Relaxed point defects in Zr5Ti4N10 (Cmc21)

Each is one defect in a periodic cell, named by the atoms that it adds and removes. Nearby atoms may have rearranged, and its site needn't be the most stable one. Unless it was free, the lattice is the bulk crystal's, which may come from another functional.

One interstitial He atom (HeN20Ti8Zr10), relaxed in r2SCAN with the lattice free:
39
Lattice="0 -5.3855 0.0001 7.7581 8.0783 -0.0002 7.7581 8.0781 10.4863" pbc="T T T"
N 3.1 0.011 0.04
N 4.66 2.704 0.04
Zr 1.501 -0.909 1.324
Zr 3.041 1.803 1.337
Zr 6.26 1.783 1.324
Zr 4.719 4.495 1.337
N 3.102 -1.811 2.774
N 4.659 0.881 2.774
N 6.054 3.479 2.813
N 7.759 6.463 2.806
N 9.465 8.865 2.813
Zr 7.759 4.517 3.712
Ti 3.177 1.706 4.095
Ti 6.211 1.798 4.141
Ti 4.583 4.399 4.095
Ti 9.307 7.183 4.14
N 6.134 5.332 5.145
N 9.384 5.332 5.145
N 7.759 2.764 5.174
N 4.663 2.676 5.275
N 10.856 8.061 5.275
Zr 6.252 3.593 6.564
He 7.759 6.273 6.587
Zr 10.814 6.27 6.579
Zr 9.266 8.978 6.564
Zr 12.463 8.962 6.579
N 10.861 9.887 8.021
N 12.415 12.579 8.021
N 6.041 1.905 8.075
N 7.759 4.285 8.06
N 9.478 7.29 8.075
Zr 7.759 6.232 8.983
Ti 10.932 6.379 9.338
Ti 12.345 9.072 9.338
Ti 9.298 8.957 9.388
Ti 13.979 11.65 9.388
N 9.371 5.429 10.398
N 7.759 8.011 10.434
N 13.906 13.507 10.398
